Relaxed structures from a DFT study of a free-standing (10-10) film of 8 cation layers cut from wurtzite (P63mc) AlN; bare

They can include metastable forms, forms that only their symmetry keeps from distorting, and reference structures, such as a clean host or a free molecule. Many lattices were held, and may come from another functional. Learned potentials proposed many of the starting structures, and made any amorphous part.

A film (16 Al and 16 N atoms), relaxed in r2SCAN+rVV10:
32
Lattice="3.1017 0 0 0 4.9695 0 0 0 33.6" pbc="T T F"
N 0.004 1.866 6.998
Al 0.004 0.116 7.202
Al 1.554 2.448 7.765
N 1.554 4.346 7.842
N 1.554 1.892 9.639
Al 1.554 0.007 9.676
Al 0.004 2.47 10.518
N 0.004 4.373 10.534
N 0.004 1.894 12.323
Al 0.004 4.969 12.33
Al 1.555 2.481 13.215
N 1.555 4.378 13.219
N 1.555 1.896 15.009
Al 1.555 4.969 15.01
Al 0.004 2.484 15.904
N 0.004 4.381 15.905
N 0.004 1.896 17.695
Al 0.004 4.969 17.696
Al 1.555 2.485 18.589
N 1.555 4.381 18.591
N 1.555 1.895 20.381
Al 1.555 4.967 20.384
Al 0.004 2.485 21.27
N 0.004 4.379 21.277
N 0.004 1.889 23.066
Al 0.004 4.956 23.081
Al 1.555 2.493 23.924
N 1.555 4.377 23.96
N 1.555 1.862 25.758
Al 1.555 4.934 25.835
Al 0.005 2.602 26.398
N 0.004 4.352 26.602

A film (16 Al and 16 N atoms), relaxed in r2SCAN+rVV10:
32
Lattice="3.1017 0 0 0 4.9695 0 0 0 33.6" pbc="T T F"
N 3.089 2.392 6.995
Al 3.089 4.12 7.257
Al 1.538 1.803 7.715
N 1.538 4.881 7.802
Al 1.538 0.051 9.714
N 1.538 1.921 9.668
Al 3.089 2.499 10.514
N 3.089 4.392 10.534
Al 3.089 0.023 12.336
N 3.089 1.915 12.325
Al 1.538 2.5 13.216
N 1.538 4.398 13.22
Al 1.538 0.018 15.013
N 1.538 1.914 15.011
Al 3.089 2.501 15.905
N 3.089 4.398 15.907
Al 3.089 0.016 17.698
N 3.089 1.913 17.697
Al 1.538 2.502 18.592
N 1.538 4.398 18.593
Al 1.538 0.015 20.387
N 1.538 1.913 20.384
Al 3.089 2.505 21.272
N 3.089 4.399 21.28
Al 3.089 0.009 23.084
N 3.089 1.912 23.069
Al 1.538 2.516 23.926
N 1.538 4.401 23.964
N 1.538 1.89 25.762
Al 1.538 4.962 25.838
Al 3.089 2.631 26.401
N 3.089 4.38 26.605

A film (16 Al and 16 N atoms), relaxed in r2SCAN+rVV10:
32
Lattice="3.1017 0 0 0 4.9695 0 0 0 33.6" pbc="T T F"
N 3.097 2.36 6.993
Al 3.097 4.088 7.257
Al 1.546 1.771 7.713
N 1.546 4.849 7.801
Al 1.546 0.02 9.713
N 1.546 1.89 9.667
Al 3.097 2.469 10.512
N 3.096 4.362 10.533
N 3.097 1.887 12.323
Al 3.097 4.963 12.335
Al 1.546 2.471 13.214
N 1.546 4.37 13.219
N 1.546 1.887 15.009
Al 1.546 4.96 15.011
Al 3.097 2.475 15.904
N 3.097 4.372 15.905
N 3.097 1.888 17.696
Al 3.097 4.96 17.697
Al 1.546 2.477 18.589
N 1.546 4.373 18.591
N 1.546 1.888 20.382
Al 1.546 4.959 20.386
Al 3.097 2.482 21.266
N 3.097 4.374 21.277
N 3.097 1.88 23.067
Al 3.097 4.957 23.088
Al 1.546 2.508 23.888
N 1.546 4.378 23.933
N 1.546 2.369 25.8
Al 1.546 4.26 25.887
Al 3.097 1.608 26.344
N 3.097 4.849 26.607
